Relaxed structures from a DFT study of these cases:
- the sublimation Ru3(CO)12(s) → Ru3(CO)12(g); molecular crystal, 4 formula units per primitive cell
- the sublimation 1/3 Ru3(CO)12(s) → RuC4O4(g); molecular crystal, 4 formula units per primitive cell
- gaseous Ru3(CO)12 in the saturated vapor over solid Ru3(CO)12; molecular crystal, 4 formula units per primitive cell
- gaseous RuC4O4 in the saturated vapor over solid Ru3(CO)12; molecular crystal, 4 formula units per primitive cell
- gaseous RuC4O4, the monomer of Ru3(CO)12; 4 formula units per primitive cell

They can include metastable forms, forms that only their symmetry keeps from distorting, and reference structures, such as a clean host or a free molecule. Many lattices were held, and may come from another functional.

The crystal (Ru3(CO)12), relaxed in rev-vdW-DF2 with the lattice free:
{"group": "P2_1/c", "cell": {"a": 8.007, "b": 14.691, "c": 15.167, "beta": 110.73}, "sites": [["C", "4e", 0.0223, 0.1619, 0.6134], ["C", "4e", 0.0422, 0.5305, 0.1258], ["C", "4e", 0.0694, 0.1839, 0.8917], ["C", "4e", 0.0939, 0.5216, 0.4065], ["C", "4e", 0.0964, 0.5711, 0.7558], ["C", "4e", 0.2182, 0.2107, 0.2397], ["C", "4e", 0.2465, 0.6417, 0.2682], ["C", "4e", 0.3588, 0.1868, 0.6065], ["C", "4e", 0.3807, 0.0945, 0.9312], ["C", "4e", 0.386, 0.5512, 0.1281], ["C", "4e", 0.4841, 0.0161, 0.1825], ["C", "4e", 0.496, 0.6743, 0.7015], ["O", "4e", 0.0289, 0.2482, 0.9236], ["O", "4e", 0.0642, 0.5831, 0.4464], ["O", "4e", 0.0946, 0.0421, 0.4336], ["O", "4e", 0.118, 0.6657, 0.9443], ["O", "4e", 0.1913, 0.1383, 0.2625], ["O", "4e", 0.2254, 0.7123, 0.2973], ["O", "4e", 0.245, 0.5681, 0.8044], ["O", "4e", 0.3397, 0.0199, 0.128], ["O", "4e", 0.3512, 0.6861, 0.65], ["O", "4e", 0.4163, 0.1998, 0.5476], ["O", "4e", 0.4527, 0.5679, 0.0738], ["O", "4e", 0.4856, 0.6058, 0.5069], ["Ru", "4e", 0.1415, 0.0797, 0.8396], ["Ru", "4e", 0.2646, 0.1702, 0.7053], ["Ru", "4e", 0.2807, 0.526, 0.2212]]}

A free molecule (12 C, 12 O and 3 Ru atoms), relaxed in rev-vdW-DF2:
27
pbc="F F F"
O 3.248 0.966 -0.807
O 2.938 -1.603 2.728
O -1.264 -0.392 3.222
O 1.58 2.91 2.771
O 0.802 3.153 -1.245
O -2.908 1.422 -2.858
O -2.584 3.1 1.535
O -3.214 -1.167 0.664
O 1.074 0.548 -3.268
O -1.751 -2.769 -2.812
O 2.725 -3.059 -1.364
O -0.647 -3.108 1.434
C 2.366 0.704 -0.103
C 2.236 -0.887 2.148
C -0.46 -0.153 2.423
C 1.346 1.924 2.212
C 0.1 2.307 -0.88
C -2.297 1.248 -1.89
C -2.058 2.337 0.841
C -2.417 -0.399 0.322
C 0.748 -0.084 -2.354
C -1.006 -2.203 -2.13
C 1.778 -2.418 -1.181
C -0.337 -2.375 0.592
Ru 1.033 0.299 1.257
Ru -1.255 1.033 -0.302
Ru 0.222 -1.332 -0.954

A free molecule (4 C, 4 O and 1 Ru atoms), relaxed in rev-vdW-DF2:
9
pbc="F F F"
O -1.684 -1.226 -2.257
O -2.231 0.02 2.112
O 1.298 2.649 0.857
O 2.617 -1.442 -0.711
C -1.052 -0.88 -1.351
C -1.453 0.108 1.257
C 0.856 1.6 0.642
C 1.649 -0.828 -0.549
Ru 0 0 0

A free molecule (4 C, 4 O and 1 Ru atoms, net moment 2 μB), relaxed in rev-vdW-DF2:
9
pbc="F F F"
O -1.791 -1.309 -2.383
O -1.568 -0.519 2.154
O 1.381 2.803 0.915
O 2.161 -1.643 -0.03
C -1.171 -0.634 -1.673
C -1.039 -0.152 1.189
C 0.813 1.938 0.391
C 1.317 -0.862 -0.191
Ru -0.104 0.378 -0.371
